Relaxed point defects in TiCaCu2O4 (C2/c)

Each is one defect in a periodic cell, named by the atoms that it adds and removes. Nearby atoms may have rearranged, and its site needn't be the most stable one. Unless it was free, the lattice is the bulk crystal's, which may come from another functional.

One O vacancy (Ca10Cu20O39Ti10, charge +2), loosely relaxed in r2SCAN:
79
Lattice="-7.5658 -3.3035 5.2573 2.7373 -3.3035 10.5322 -5.9563 9.9104 -0.0059" pbc="T T T"
O -5.193 5.561 1.033
Ti -0.463 0.799 1.329
Ca -6.585 7.433 1.263
Cu -3.509 2.285 1.385
Cu -3.525 5.877 1.646
O -1.743 2.141 1.789
O -1.724 -0.607 2.04
O -5.79 3.899 3.252
O -5.834 1.116 3.488
O -5.899 7.706 3.483
Cu -3.962 4.034 3.585
Cu -10.027 7.337 3.639
Cu -4.078 0.984 3.915
Ti -7.05 2.472 3.932
Ti -1.175 -0.862 3.968
Ca -6.96 5.742 4.008
O -8.36 7.632 4.268
O -2.421 0.689 4.631
O -8.383 3.999 4.645
O -0.807 -0.71 5.911
O -6.786 2.546 5.91
O -12.712 5.9 5.894
O -6.84 -0.979 6.347
O -6.779 5.51 6.341
Ca -8.356 0.829 6.415
Cu -5.073 2.339 6.49
Ti -8.047 4.125 6.536
Ca -2.124 4.146 6.519
Ca -2.229 -2.471 6.553
Cu 0.855 -0.993 6.643
Ti -2.06 0.806 6.589
Cu -11.059 5.591 6.644
Cu -5.146 -0.689 6.91
Cu -5.084 5.812 6.901
O -3.332 2.202 7.006
O -9.285 5.447 7.069
O -3.359 -0.59 7.296
O -9.304 2.693 7.285
O -3.306 5.976 7.284
O -7.436 -2.743 8.491
O -1.502 0.601 8.485
Cu -5.236 1.275 8.598
O -7.48 3.741 8.563
O -1.473 -2.134 8.764
Cu -5.653 -2.624 8.89
Cu -5.693 3.845 8.942
Cu -11.701 4.386 9.101
Cu 0.287 -2.274 9.185
Ti -2.76 -0.828 9.249
Ti -9.014 2.755 9.242
Ti -2.814 5.75 9.224
Ca -8.575 -0.953 9.253
Ca -2.527 2.471 9.29
Ca -8.441 5.811 9.275
O -9.76 1.018 9.408
O -3.97 -2.283 9.487
O -4.018 4.312 9.498
O 1.935 -2.613 9.911
O -4.041 0.693 9.908
O -10.066 4.134 9.867
O -8.379 2.671 11.086
O -2.421 -0.715 11.176
O -8.38 -1.072 11.534
O -2.442 -4.329 11.559
Ca -3.869 -2.469 11.784
Ti -3.705 0.832 11.824
Cu -6.716 2.386 11.832
Ti -9.603 4.168 11.95
Cu -0.757 -4.041 12.157
Cu -6.706 -0.762 12.163
O -4.948 -4.458 12.324
O -4.968 2.16 12.291
O -4.932 -0.593 12.586
O -9.069 3.926 13.776
O -9.061 1.16 14.027
Cu -7.276 -2.582 14.112
Cu -7.305 1.002 14.458
Ca -4.218 -4.138 14.57
O -5.602 -2.258 14.724

One O vacancy (Ca10Cu20O39Ti10, charge +1, atomic moments summing to 0.6 μB), loosely relaxed in r2SCAN:
79
Lattice="-7.5658 -3.3035 5.2573 2.7373 -3.3035 10.5322 -5.9563 9.9104 -0.0059" pbc="T T T"
O -5.184 5.557 1.011
Ti -0.444 0.807 1.312
Ca -6.566 7.438 1.264
Cu -3.462 2.31 1.36
Cu -3.5 5.848 1.6
O -1.697 2.166 1.785
O -1.72 -0.608 2.033
O -5.793 3.904 3.255
O -5.828 1.108 3.502
O -5.902 7.706 3.481
Cu -3.966 4.04 3.57
Cu -10.034 7.346 3.638
Cu -4.057 0.997 3.89
Ti -1.174 -0.846 3.962
Ti -7.036 2.473 3.963
Ca -6.984 5.746 3.987
O -8.332 1.057 4.254
O -8.366 7.648 4.261
O -2.397 0.716 4.617
O -8.398 4.007 4.633
O -0.795 -0.71 5.897
O -6.755 2.603 5.912
O -12.708 5.887 5.872
O -6.791 -1.051 6.281
O -6.786 5.539 6.307
Ca -2.225 -2.453 6.545
Ca -8.19 0.831 6.502
Ti -8.037 4.135 6.527
Ca -2.131 4.139 6.505
Cu 0.871 -0.986 6.618
Ti -2.07 0.825 6.584
Cu -11.051 5.599 6.612
Cu -5.122 2.253 6.707
Cu -5.093 5.838 6.875
Cu -5.157 -0.626 6.979
O -3.311 2.196 7.004
O -9.286 5.465 7.047
O -3.337 -0.579 7.303
O -9.284 2.679 7.264
O -3.312 5.976 7.267
O -7.427 -2.743 8.476
O -1.495 0.619 8.501
O -7.504 3.819 8.544
O -1.481 -2.14 8.756
Cu -5.658 -2.566 8.904
Cu -5.656 1.067 8.928
Cu -5.71 3.832 8.939
Cu -11.704 4.343 9.094
Cu 0.277 -2.295 9.174
Ti -2.755 -0.809 9.24
Ti -8.975 2.727 9.22
Ti -2.824 5.742 9.212
Ca -8.497 -0.914 9.265
Ca -2.631 2.457 9.258
Ca -8.49 5.818 9.257
O -9.776 1.013 9.407
O -3.975 -2.262 9.507
O -4.044 4.329 9.502
O -10.061 4.094 9.847
O 1.927 -2.625 9.892
O -4.052 0.679 9.911
O -8.38 2.665 11.086
O -2.388 -0.709 11.174
O -2.432 -4.34 11.541
O -8.362 -1.065 11.543
Cu -6.687 2.346 11.732
Ca -3.824 -2.458 11.797
Ti -3.692 0.824 11.814
Ti -9.595 4.155 11.929
Cu -0.75 -4.041 12.145
Cu -6.688 -0.751 12.165
O -4.932 -4.449 12.297
O -4.957 2.164 12.27
O -4.915 -0.6 12.594
O -9.072 3.922 13.759
O -9.089 1.134 14.019
Cu -7.283 -2.547 14.185
Ca -4.249 -4.141 14.542
Cu -7.334 0.981 14.461

One Ca vacancy (Ca9Cu20O40Ti10, charge -2), loosely relaxed in r2SCAN:
79
Lattice="-7.5658 -3.3035 5.2573 2.7373 -3.3035 10.5322 -5.9563 9.9104 -0.0059" pbc="T T T"
Cu -3.408 2.322 1.168
Ti -0.401 0.793 1.311
Ca -6.336 7.414 1.311
Cu -3.392 5.792 1.459
O -1.712 2.027 1.633
O -1.67 -0.747 2.026
O -5.898 3.967 3.232
O -5.913 1.085 3.595
O -5.918 7.673 3.585
Cu -4.177 4.176 3.786
Cu -10.154 7.482 3.822
Ti -1.21 -0.83 3.932
Ti -7.193 2.45 4.023
Ca -7.178 5.752 3.963
Cu -4.175 0.91 4.053
O -2.454 4.396 4.276
O -8.429 7.699 4.332
O -2.447 0.691 4.596
O -8.448 3.963 4.638
O -12.646 5.871 5.844
O -0.744 -0.643 5.881
O -6.673 2.732 5.867
O -6.727 5.53 6.207
O -6.673 -1.258 6.261
Cu -4.968 2.476 6.423
Cu -10.915 5.705 6.403
Cu 0.967 -0.847 6.491
Ti -1.991 0.856 6.515
Ca -2 -2.464 6.585
Ti -7.968 4.048 6.58
Cu -4.986 -0.93 6.736
Cu -5.014 5.742 6.733
O -3.248 2.223 6.929
O -9.199 5.541 6.945
O -3.272 -0.639 7.259
O -9.266 2.753 7.298
O -3.282 5.956 7.273
O -7.509 -2.698 8.528
O -1.56 0.65 8.474
O -7.488 3.98 8.521
O -1.571 -2.211 8.847
Ca -8.695 -0.751 9.019
O -7.483 1.179 8.963
Cu -5.759 4.174 9.047
Cu -5.785 -2.475 9.074
Ti -8.747 2.476 9.149
Ti -2.828 -0.82 9.195
Ca -2.784 2.455 9.193
Ca -8.787 5.757 9.2
Cu 0.147 -2.477 9.349
Cu -5.775 0.907 9.388
Cu -11.766 4.178 9.376
O -4.072 -2.211 9.587
O -4.046 4.359 9.578
O 1.874 -2.702 9.887
O -4.051 0.656 9.885
O -10.052 3.985 9.945
O -2.369 -0.663 11.139
O -8.332 2.704 11.173
O -8.314 -1.071 11.381
O -2.392 -4.357 11.482
O -2.357 2.193 11.455
Cu -6.609 2.458 11.718
Ca -9.572 0.859 11.776
Ca -3.658 -2.452 11.878
Cu -6.602 -0.834 11.939
Ti -3.627 0.81 11.859
Ti -9.586 4.152 11.868
Cu -0.669 -4.188 12.011
O -4.878 2.212 12.212
O -4.889 -4.375 12.302
O -4.884 -0.615 12.521
O -9.146 3.985 13.814
O -9.125 1.082 14.032
Cu -7.404 -2.419 14.23
Ti -10.377 2.476 14.467
Ca -4.488 -4.07 14.644
Cu -7.415 0.899 14.585
O -5.716 -2.148 14.731

One Cu vacancy (Ca10Cu19O40Ti10, charge -1), loosely relaxed in r2SCAN:
79
Lattice="-7.5658 -3.3035 5.2573 2.7373 -3.3035 10.5322 -5.9563 9.9104 -0.0059" pbc="T T T"
Cu -3.36 2.447 1.168
Ca -6.374 7.441 1.297
Cu -3.382 5.762 1.484
O -1.644 2.211 1.7
O -1.698 -0.691 1.979
O -5.879 3.969 3.27
O -5.887 1.091 3.567
O -5.917 7.682 3.56
Cu -4.148 4.195 3.795
Cu -10.13 7.467 3.78
Ti -1.167 -0.787 3.92
Ca -7.198 5.773 3.932
Ti -7.129 2.476 3.956
Cu -4.174 0.88 4.123
Cu -4.22 7.374 4.093
O -8.385 1.088 4.319
O -2.422 4.377 4.308
O -8.419 7.713 4.292
O -8.428 3.941 4.641
O -2.441 0.67 4.652
O -0.749 -0.661 5.89
O -6.693 2.654 5.897
O -12.673 5.948 5.86
O -6.713 -1.09 6.208
O -6.731 5.53 6.193
Cu -10.937 5.679 6.336
Cu 0.926 -0.955 6.536
Cu -4.977 2.4 6.466
Ca -2.048 -2.444 6.553
Ca -7.971 0.836 6.576
Ti -1.977 0.823 6.612
Ti -7.962 4.137 6.574
Ca -2.021 4.146 6.579
Ti -7.938 -2.494 6.65
Cu -4.987 -0.829 6.665
Cu -5.016 5.785 6.707
O -9.234 5.506 6.917
O -3.251 2.211 6.971
O -3.285 -0.632 7.278
O -9.22 2.654 7.274
O -3.289 5.956 7.262
O -7.544 -2.696 8.481
O -1.51 0.662 8.495
O -7.524 3.988 8.515
O -1.576 -2.223 8.804
O -7.489 1.122 8.829
Cu -5.791 4.153 9.059
Ca -8.682 -0.856 9.223
Ti -2.917 -0.9 9.223
Ti -8.762 2.483 9.21
Ca -2.761 2.452 9.222
Ca -8.855 5.796 9.187
Ti -2.862 5.793 9.206
Cu 0.161 -2.409 9.287
Cu -5.76 0.996 9.346
O -4.08 -2.187 9.601
O -4.068 4.367 9.565
O 1.869 -2.666 9.887
O -4.063 0.683 9.922
O -10.053 3.932 9.901
O -8.309 2.652 11.145
O -2.36 -0.65 11.173
O -2.403 -4.387 11.45
O -8.308 -1.067 11.481
O -2.355 2.222 11.488
Cu -6.585 2.415 11.696
Ca -3.674 -2.459 11.825
Ti -3.584 0.819 11.85
Ti -9.585 4.133 11.837
Cu -0.675 -4.227 11.959
Cu -6.624 -0.795 12.086
O -4.891 -4.411 12.237
O -4.864 2.2 12.211
O -4.875 -0.634 12.572
O -9.118 3.949 13.76
O -9.133 1.108 14.093
Cu -7.359 -2.441 14.309
Ca -4.411 -4.159 14.496
Cu -7.412 0.864 14.596

One Ti vacancy (Ca10Cu20O40Ti9, charge -4), loosely relaxed in r2SCAN:
79
Lattice="-7.5658 -3.3035 5.2573 2.7373 -3.3035 10.5322 -5.9563 9.9104 -0.0059" pbc="T T T"
Cu -3.506 2.763 1.271
Ca -6.355 7.612 1.312
Cu -3.404 5.735 1.461
O -1.854 2.622 1.767
O -1.852 -0.842 2.238
O -5.923 3.996 3.242
O -5.893 1.113 3.537
O -5.933 7.6 3.579
Cu -4.162 4.175 3.702
Ca -1.168 2.346 3.78
Cu -10.112 7.402 3.797
Ti -1.2 -0.823 3.942
Ti -7.112 2.478 3.948
Ca -7.242 5.781 3.931
Cu -4.217 7.425 4.097
Cu -4.228 0.836 4.199
O -8.379 1.123 4.26
O -2.463 4.391 4.288
O -8.455 7.6 4.49
O -2.491 0.623 4.716
O -8.447 3.947 4.659
O -12.475 5.765 5.639
O -6.663 2.699 5.865
O -6.523 -0.67 6.077
O -0.791 -0.704 6.052
O -6.72 5.529 6.192
Cu -10.84 5.585 6.311
Cu -4.965 2.343 6.468
Ca -2.044 -2.474 6.641
Cu 0.94 -0.914 6.554
Ti -1.938 0.799 6.591
Ca -7.978 0.857 6.556
Ti -7.948 4.128 6.575
Cu -4.98 5.745 6.629
Cu -4.91 -0.549 6.693
O -3.225 2.198 6.965
O -9.186 5.509 7.013
O -3.226 5.895 7.09
O -9.243 2.704 7.258
O -3.233 -0.631 7.356
O -7.478 3.948 8.494
O -1.526 0.66 8.584
O -7.492 -2.827 8.928
O -1.575 -2.198 8.907
O -7.538 1.103 8.851
Cu -5.752 4.084 9.044
Cu 0.187 -2.461 9.132
Ti -2.818 -0.808 9.238
Ti -8.809 2.459 9.179
Ca -2.779 2.48 9.207
Ca -8.731 5.75 9.237
Ti -2.817 5.781 9.207
Cu -5.796 -2.476 9.312
Cu -5.801 0.925 9.297
O 1.89 -2.81 9.467
O -4.042 -2.222 9.61
O -4.051 4.315 9.576
O -4.101 0.693 9.896
O -10.039 3.969 9.852
O -8.309 2.675 11.085
O -2.464 -0.612 11.177
O -2.426 -4.382 11.448
O -8.285 -1.126 11.415
O -2.399 2.263 11.481
Cu -6.594 2.543 11.67
Ca -9.527 0.788 11.75
Ti -3.65 0.883 11.835
Ti -9.646 4.09 11.83
Ca -3.651 -2.474 11.868
Cu -6.585 -0.889 11.963
Cu -0.754 -4.34 12.105
O -4.883 -4.4 12.244
O -4.889 2.275 12.192
O -4.889 -0.615 12.542
O -9.076 3.92 13.692
O -9.094 0.983 13.909
Cu -7.375 -2.38 14.361
Ca -4.44 -4.24 14.596
Cu -7.418 0.83 14.559

One Ti vacancy (Ca10Cu20O40Ti9, charge -3, atomic moments summing to 1 μB), relaxed in r2SCAN:
79
Lattice="-7.5658 -3.3035 5.2573 2.7373 -3.3035 10.5322 -5.9563 9.9104 -0.0059" pbc="T T T"
Cu -3.489 2.777 1.269
Ca -6.352 7.618 1.31
Cu -3.405 5.758 1.463
O -1.842 2.632 1.757
O -1.86 -0.836 2.243
O -5.912 3.989 3.236
O -5.894 1.1 3.554
O -5.933 7.602 3.583
Cu -4.157 4.177 3.702
Ca -1.153 2.349 3.795
Cu -10.115 7.41 3.789
Ti -1.195 -0.826 3.948
Ti -7.121 2.482 3.943
Ca -7.233 5.777 3.937
Cu -4.217 7.425 4.094
Cu -4.236 0.809 4.221
O -8.386 1.126 4.259
O -2.455 4.379 4.276
O -8.463 7.597 4.487
O -2.498 0.623 4.72
O -8.441 3.942 4.655
O -12.472 5.775 5.64
O -6.658 2.7 5.86
O -0.794 -0.703 6.049
O -6.522 -0.672 6.08
O -6.714 5.528 6.196
Cu -10.84 5.582 6.31
Cu 0.938 -0.917 6.546
Cu -4.964 2.365 6.468
Ca -2.037 -2.478 6.641
Cu -4.904 -0.532 6.648
Ti -1.924 0.8 6.599
Ca -7.971 0.884 6.552
Ti -7.945 4.137 6.576
Cu -4.981 5.763 6.647
O -3.231 2.188 6.962
O -9.187 5.508 7.007
O -3.224 5.897 7.094
O -9.242 2.706 7.259
O -3.246 -0.637 7.352
O -7.48 3.944 8.494
O -1.53 0.655 8.578
O -7.53 1.101 8.842
O -7.492 -2.827 8.925
O -1.577 -2.199 8.907
Cu -5.754 4.085 9.046
Cu 0.185 -2.475 9.102
Ti -2.818 -0.817 9.242
Ti -8.802 2.462 9.183
Ca -2.78 2.479 9.212
Ca -8.739 5.749 9.234
Ti -2.818 5.777 9.21
Cu -5.801 -2.49 9.335
Cu -5.802 0.929 9.314
O 1.882 -2.814 9.466
O -4.048 -2.218 9.613
O -4.053 4.313 9.578
O -10.041 3.964 9.85
O -4.101 0.684 9.898
O -8.307 2.672 11.084
O -2.445 -0.613 11.176
O -2.423 -4.385 11.45
O -8.285 -1.124 11.413
O -2.396 2.256 11.491
Cu -6.596 2.541 11.671
Ca -9.532 0.791 11.751
Ti -3.664 0.888 11.833
Ti -9.651 4.088 11.825
Ca -3.642 -2.474 11.872
Cu -6.581 -0.899 11.955
Cu -0.771 -4.353 12.146
O -4.885 -4.398 12.235
O -4.891 2.277 12.196
O -4.886 -0.616 12.541
O -9.081 3.93 13.695
O -9.091 0.982 13.913
Cu -7.376 -2.371 14.335
Ca -4.476 -4.242 14.577
Cu -7.418 0.815 14.567

One interstitial O atom (Ca10Cu20O41Ti10, charge -2), loosely relaxed in r2SCAN:
81
Lattice="-7.5658 -3.3035 5.2573 2.7373 -3.3035 10.5322 -5.9563 9.9104 -0.0059" pbc="T T T"
O -2.983 4.448 0.277
O -5.299 5.596 1.141
Cu -3.457 2.659 1.153
Ca -6.598 7.445 1.25
Ti -0.561 0.855 1.296
Cu -3.517 5.827 1.648
O -1.788 2.122 1.812
O -1.737 -0.63 2.031
O -5.859 3.893 3.206
O -5.787 1.118 3.483
O -5.863 7.715 3.489
Cu -4.083 4.06 3.624
Cu -10.027 7.35 3.643
Cu -4.054 0.983 3.933
Ti -1.125 -0.837 3.972
Ti -7.083 2.448 3.951
Ca -6.971 5.746 3.982
O -2.398 4.34 4.257
O -8.348 7.648 4.259
O -2.402 0.692 4.62
O -8.358 3.982 4.643
O -0.785 -0.707 5.888
O -6.783 2.559 5.922
O -12.698 5.896 5.882
O -6.88 -1.012 6.27
O -6.762 5.556 6.266
Ca -8.463 0.885 6.391
Ca -2.167 -2.46 6.54
Ti -2.142 0.821 6.571
Ti -8.01 4.116 6.592
Ca -2.242 4.121 6.553
Cu -11.034 5.611 6.615
Cu 0.852 -0.908 6.711
Cu -5.118 2.282 6.667
Cu -5.183 -0.751 6.848
Cu -5.094 5.846 6.893
O -9.256 5.506 7.009
O -3.342 2.168 7.096
O -3.403 -0.645 7.243
O -3.327 5.994 7.312
O -9.292 2.824 7.385
O -1.519 0.482 8.386
O -7.486 -2.706 8.482
O -7.409 3.938 8.533
O -7.478 1.131 8.705
O -1.554 -2.205 8.784
Cu -5.719 -2.574 8.894
Cu -5.627 4.033 8.93
Cu -5.695 1.047 9.095
Cu -11.644 4.206 9.066
Cu 0.225 -2.293 9.184
Ca -8.568 -0.834 9.241
Ti -2.825 -0.831 9.206
Ti -8.7 2.467 9.213
Ca -8.625 5.755 9.253
Ca -2.285 2.366 9.414
O -4.053 -2.278 9.523
O -3.92 4.286 9.499
O -4.033 0.777 9.83
O 1.896 -2.625 9.886
O -10.011 3.994 9.893
O -2.511 -0.681 11.106
O -8.403 2.592 11.17
O -2.445 -4.375 11.532
O -8.429 -1.052 11.535
Ca -3.785 -2.458 11.817
Ti -3.748 0.845 11.807
Ti -9.671 4.122 11.819
Cu -6.765 2.34 11.92
Cu -0.758 -4.11 12.127
Cu -6.726 -0.819 12.132
O -4.929 -4.428 12.29
O -5.018 2.186 12.321
O -4.955 -0.605 12.543
O -9.065 3.895 13.758
O -9.02 1.123 14.008
Cu -7.286 -2.684 14.187
Cu -7.258 1.012 14.433
Ca -4.196 -4.155 14.532
Ti -10.288 2.445 14.51
O -5.513 -2.292 14.594

One interstitial O atom (Ca10Cu20O41Ti10, charge -1, atomic moments summing to 1 μB), loosely relaxed in r2SCAN:
81
Lattice="-7.5658 -3.3035 5.2573 2.7373 -3.3035 10.5322 -5.9563 9.9104 -0.0059" pbc="T T T"
O -2.98 4.506 0.241
O -5.279 5.601 1.141
Cu -3.453 2.651 1.157
Ca -6.617 7.448 1.244
Ti -0.545 0.854 1.296
Cu -3.502 5.795 1.616
O -1.776 2.136 1.792
O -1.738 -0.62 2.035
O -5.858 3.891 3.217
O -5.795 1.123 3.494
O -5.861 7.713 3.479
Cu -4.084 4.047 3.642
Cu -10.028 7.344 3.638
Cu -4.06 0.974 3.945
Ti -1.133 -0.836 3.964
Ti -7.071 2.452 3.956
Ca -6.98 5.747 3.977
O -8.348 7.65 4.25
O -2.398 4.344 4.25
O -2.403 0.689 4.628
O -8.368 3.977 4.638
O -0.78 -0.711 5.888
O -6.778 2.564 5.915
O -12.709 5.892 5.884
O -6.858 -1.02 6.279
O -6.774 5.55 6.266
Ca -8.406 0.877 6.413
Ca -2.179 -2.46 6.536
Ca -2.241 4.125 6.55
Cu 0.871 -0.948 6.641
Ti -2.128 0.825 6.572
Ti -8.017 4.122 6.58
Cu -11.042 5.629 6.601
Cu -5.114 2.282 6.665
Cu -5.163 -0.744 6.858
Cu -5.102 5.852 6.885
O -9.272 5.494 7.003
O -3.337 2.166 7.089
O -3.383 -0.634 7.261
O -3.334 5.997 7.307
O -9.297 2.791 7.375
O -1.508 0.504 8.408
O -7.485 -2.707 8.482
O -7.427 3.927 8.517
O -7.475 1.124 8.713
O -1.55 -2.202 8.784
Cu -5.716 -2.573 8.897
Cu -5.641 4.025 8.908
Cu -5.694 1.039 9.109
Cu -11.669 4.236 9.149
Cu 0.221 -2.32 9.186
Ca -8.576 -0.839 9.242
Ti -2.818 -0.837 9.213
Ti -8.69 2.46 9.22
Ca -8.627 5.749 9.253
Ca -2.355 2.389 9.388
O -4.048 -2.271 9.523
O -3.94 4.293 9.491
O -4.035 0.768 9.847
O 1.896 -2.62 9.886
O -10.019 3.991 9.897
O -2.499 -0.678 11.12
O -8.398 2.592 11.167
O -2.447 -4.379 11.535
O -8.416 -1.054 11.543
Ca -3.781 -2.463 11.817
Ti -3.745 0.834 11.811
Ti -9.67 4.121 11.826
Cu -6.754 2.326 11.904
Cu -0.759 -4.11 12.128
Cu -6.72 -0.777 12.127
O -4.933 -4.425 12.303
O -5.006 2.171 12.305
O -4.948 -0.607 12.548
O -9.066 3.89 13.753
O -9.033 1.126 14.012
Cu -7.296 -2.63 14.215
Cu -7.269 1.01 14.427
Ca -4.185 -4.163 14.539
Ti -10.301 2.448 14.503
O -5.524 -2.301 14.618

One interstitial Ca atom (Ca11Cu20O40Ti10, charge +2), loosely relaxed in r2SCAN:
81
Lattice="-7.5658 -3.3035 5.2573 2.7373 -3.3035 10.5322 -5.9563 9.9104 -0.0059" pbc="T T T"
Ca -3.024 4.138 0.443
O -4.923 5.499 0.958
Ca -6.359 7.47 1.309
Cu -3.435 1.633 1.48
O -1.64 2.352 1.591
O -1.689 -0.621 2.008
O -5.896 3.966 3.281
O -5.964 1.096 3.59
O -5.928 7.71 3.583
Cu -10.149 7.477 3.79
Ti -7.244 2.473 3.936
Ca -1.274 2.466 3.92
Ca -7.208 5.77 3.934
Ti -1.224 -0.807 3.956
Cu -4.203 0.898 4.017
Cu -4.218 4.183 3.954
O -8.433 7.722 4.308
O -8.514 1.083 4.402
O -2.473 4.402 4.352
O -8.469 3.939 4.622
O -2.498 0.652 4.658
O -6.647 2.722 5.817
O -0.742 -0.639 5.885
O -12.677 5.965 5.873
O -6.642 -1.162 6.183
O -6.739 5.498 6.197
Cu -4.887 2.602 6.318
Cu -10.972 5.681 6.453
Ti -7.971 -2.458 6.557
Ca -2.003 -2.466 6.577
Ti -1.972 0.848 6.6
Ti -7.966 4.113 6.563
Cu -4.932 -0.945 6.729
Ca -7.547 0.854 6.697
Cu -4.998 5.643 6.692
O -3.217 2.238 6.925
O -9.243 5.486 6.936
Cu -11.04 3.188 7.061
O -9.225 2.49 7.201
O -3.233 -0.636 7.308
O -3.281 5.93 7.258
O -7.528 -2.625 8.494
O -7.54 3.926 8.473
O -1.48 0.709 8.577
O -1.56 -2.218 8.845
O -7.491 1.07 8.951
Cu -5.801 -2.378 9.062
Cu -5.826 4.174 9.05
Ti -2.809 -0.84 9.211
Ti -8.793 2.452 9.191
Ca -2.938 2.476 9.191
Ca -8.778 5.752 9.205
Ti -2.853 5.778 9.201
Cu -11.762 4.17 9.301
Cu 0.137 -2.491 9.373
Cu -5.788 0.772 9.526
O -4.066 -2.197 9.58
O -4.121 4.418 9.593
O 1.861 -2.652 9.915
O -10.048 3.934 9.879
O -4.011 0.603 9.979
O -8.278 2.683 11.128
O -2.175 -0.668 11.204
O -8.268 -1.095 11.426
O -2.383 -4.404 11.468
Cu -6.534 2.436 11.647
Cu -6.58 -4.123 11.688
Ca -3.628 -2.466 11.835
Cu -6.528 -0.827 11.838
Ti -9.576 4.109 11.838
Ti -3.525 0.835 11.902
Ca -9.474 0.854 11.864
Cu -0.68 -4.163 12.009
O -4.877 -4.4 12.2
O -4.801 2.205 12.175
O -4.847 -0.626 12.52
Cu -7.142 -2.456 13.6
O -9.133 3.943 13.762
O -9.178 1.072 14.143
Ca -4.451 -4.156 14.471
Cu -7.459 0.892 14.65

One interstitial Cu atom (Ca10Cu21O40Ti10, charge +1), loosely relaxed in r2SCAN:
81
Lattice="-7.5658 -3.3035 5.2573 2.7373 -3.3035 10.5322 -5.9563 9.9104 -0.0059" pbc="T T T"
O -5.188 5.548 1.055
Ti -0.455 0.817 1.32
Cu -3.405 2.4 1.296
Ca -6.545 7.453 1.264
O -1.652 2.223 1.747
Cu -3.512 5.773 1.704
O -1.706 -0.601 2.037
O -5.834 3.902 3.247
O -5.852 1.088 3.519
O -5.839 7.736 3.496
Cu -4.079 4.069 3.697
Cu -10.029 7.365 3.668
Ti -6.999 2.495 3.931
Ti -1.13 -0.828 3.968
Cu -4.101 0.925 3.969
Ca -6.964 5.783 3.975
O -8.337 7.664 4.246
O -8.367 1.055 4.33
O -2.399 4.359 4.275
O -2.426 0.68 4.647
O -8.386 4.051 4.603
Cu -9.651 2.478 5.085
O -0.77 -0.696 5.901
O -6.706 2.667 5.875
O -12.693 5.899 5.888
O -6.718 -1.126 6.242
O -6.741 5.578 6.26
Ca -2.168 -2.457 6.535
Cu 0.902 -0.956 6.594
Ca -7.892 0.801 6.626
Ti -2.068 0.823 6.58
Cu -5.029 2.408 6.574
Ca -2.157 4.14 6.556
Ti -7.945 4.177 6.609
Cu -11.01 5.653 6.567
Cu -5.04 -0.841 6.827
Cu -5.05 5.846 6.839
O -3.296 2.184 7.047
O -9.255 5.462 7.001
O -9.251 2.628 7.235
O -3.302 -0.624 7.305
O -3.298 6 7.291
O -7.457 -2.685 8.502
O -1.496 0.573 8.496
O -7.457 3.916 8.492
O -1.512 -2.207 8.783
Cu -5.69 -2.533 8.947
O -7.457 1.122 8.851
Cu -5.675 4.049 8.91
Cu 0.236 -2.345 9.233
Ti -2.737 -0.842 9.234
Ti -8.737 2.467 9.24
Cu -11.657 4.248 9.187
Ca -8.619 -0.856 9.27
Cu -5.705 0.97 9.261
Ca -2.566 2.459 9.282
Ca -8.63 5.759 9.253
O -4.003 -2.237 9.533
O -3.99 4.339 9.513
O 1.908 -2.632 9.907
O -4.018 0.706 9.902
O -9.989 3.974 9.879
O -2.367 -0.679 11.173
O -8.342 2.614 11.155
O -2.413 -4.372 11.531
O -8.369 -1.076 11.552
Ca -3.746 -2.468 11.802
Ti -3.695 0.822 11.809
Ti -9.616 4.127 11.842
Cu -6.687 2.329 11.88
Cu -0.731 -4.068 12.121
Cu -6.681 -0.798 12.146
O -4.909 -4.42 12.268
O -4.933 2.166 12.293
O -4.912 -0.634 12.589
O -9.065 3.927 13.761
O -9.072 1.152 14.015
Cu -7.287 -2.683 14.177
Cu -7.294 1.182 14.365
Ca -4.299 -4.169 14.514
Ti -10.339 2.476 14.489

One interstitial Ti atom (Ca10Cu20O40Ti11, charge +4), loosely relaxed in r2SCAN:
81
Lattice="-7.5658 -3.3035 5.2573 2.7373 -3.3035 10.5322 -5.9563 9.9104 -0.0059" pbc="T T T"
O -4.719 6.35 0.771
Cu -3.389 2.628 1.277
Ca -6.704 7.492 1.266
Ti -0.531 0.879 1.395
Cu -3.33 5.436 1.571
O -1.66 2.277 1.722
O -1.709 -0.538 2.049
O -5.865 3.872 3.11
O -5.857 7.742 3.482
O -5.863 1.065 3.584
Cu -4.121 4.05 3.616
Cu -10.064 7.387 3.629
Ti -1.138 -0.849 4.011
Ti -7.135 2.386 3.994
Ca -1.2 2.463 4.016
Ca -6.937 5.743 3.982
Cu -4.137 0.848 4.051
O -8.355 7.65 4.205
O -2.476 4.39 4.289
O -8.376 1.043 4.355
O -8.356 3.927 4.506
O -2.45 0.622 4.684
Ti -11.275 4.517 5.578
O -0.764 -0.735 5.927
O -6.703 2.676 5.88
O -12.576 5.803 5.876
O -6.685 -1.194 6.243
O -6.924 5.528 6.309
Ca -2.207 -2.462 6.503
Cu 0.953 -1.001 6.524
Cu -5.014 2.435 6.515
Ti -8.047 4.016 6.495
Ca -7.829 0.795 6.632
Ti -2.056 0.801 6.593
Ca -2.134 4.134 6.564
O -9.721 5.242 6.603
Cu -5.008 -0.894 6.816
Cu -5.201 5.828 6.884
O -3.301 2.179 6.992
Cu -5.144 -3.333 7.057
O -3.385 5.957 7.244
O -3.297 -0.628 7.34
O -9.153 2.536 7.256
O -7.558 3.95 8.439
O -7.478 -2.627 8.535
O -1.528 0.629 8.552
O -1.557 -2.248 8.79
O -7.492 1.073 8.895
Cu -5.799 4.189 8.915
Ti -3.003 5.889 9.086
Cu 0.19 -2.481 9.224
Cu -5.771 -2.388 9.157
Ti -2.711 -0.84 9.241
Ca -2.841 2.423 9.219
Ti -8.742 2.451 9.229
Ca -8.772 5.742 9.158
Cu -11.721 4.24 9.316
Cu -5.779 0.888 9.398
O -4.07 4.385 9.487
O -4.036 -2.202 9.623
O 1.886 -2.665 9.931
O -4.06 0.667 9.946
O -10.018 3.939 9.898
O -2.364 -0.587 11.196
O -8.32 2.582 11.176
O -2.348 -4.44 11.419
O -8.402 -1.076 11.524
Cu -6.617 2.266 11.783
Ti -9.559 4.124 11.799
Ca -3.548 -2.551 11.851
Ti -3.907 0.555 11.87
Cu -6.708 -0.882 12.035
Cu -0.696 -4.104 12.061
O -4.856 -4.437 12.244
O -4.841 2.142 12.252
O -4.965 -0.819 12.523
O -9.11 3.864 13.757
Cu -7.123 0.905 13.984
O -8.988 1.132 14.23
Cu -7.369 -2.498 14.383
Ca -4.327 -4.174 14.504
